Relaxed point defects in AsGaS4 (I-4)

Each is one defect in a periodic cell, named by the atoms that it adds and removes. Nearby atoms may have rearranged, and its site needn't be the most stable one. Unless it was free, the lattice is the bulk crystal's, which may come from another functional.

One As vacancy (As9Ga10S40, net moment 1 μB), relaxed in r2SCAN+rVV10:
59
Lattice="0 -5.5281 -9.1349 -5.5281 5.5281 -9.1349 11.0562 11.0562 9.1349" pbc="T T T"
S -4.909 0.582 -16.885
As -2.827 2.684 -13.695
S -1.541 4.036 -12.551
S -4.087 1.42 -12.455
S -1.294 -1.529 -12.371
Ga -2.713 -0.05 -11.353
S -4.838 4.567 -10.665
S 1.168 4.211 -10.287
S -1.226 1.237 -10.199
S -1.559 6.788 -10.156
As 0.033 -0.137 -9.061
As -0.15 5.485 -9.104
S -1.336 -1.497 -8.022
S 4.182 4.322 -8
S 1.22 6.771 -7.994
S 1.332 1.178 -7.901
S -1.4 4.131 -7.936
S 4.622 10.257 -7.558
Ga 0.02 2.717 -6.826
Ga -0.032 8.262 -6.805
Ga -0.201 -3.041 -6.724
Ga 5.621 8.402 -6.687
S 1.368 -1.649 -5.807
S 4.105 1.476 -5.811
S 1.521 4.123 -5.821
S -1.506 6.907 -5.701
S 4.085 7.034 -5.696
S 1.442 9.591 -5.679
S -1.399 1.366 -5.632
S 7.134 9.561 -5.433
As 2.846 2.826 -4.66
As 2.757 8.302 -4.509
As -2.597 2.683 -4.383
S 1.471 1.575 -3.567
S 4.14 4.1 -3.452
S 1.449 6.971 -3.37
S 6.767 1.504 -3.282
S 4.024 9.614 -3.315
S 7.197 6.967 -3.107
Ga 2.613 -0.008 -2.373
Ga 2.795 5.495 -2.248
Ga 2.659 11.111 -2.228
Ga 8.561 5.438 -2.127
S -0.431 0.749 -1.367
S 4.334 6.805 -1.17
S 1.387 4.118 -1.078
S 6.767 9.786 -1.104
S 4.165 12.464 -1.13
S 7.051 4.178 -0.944
As 5.629 5.52 0.035
As 5.501 11.172 0.015
S 6.921 6.884 1.136
S 6.846 12.49 1.134
S 4.252 4.271 1.181
Ga 5.543 8.365 2.203
S 6.909 9.701 3.437
S 9.253 6.87 3.547
As 8.067 8.309 4.642
S 9.594 9.424 5.691
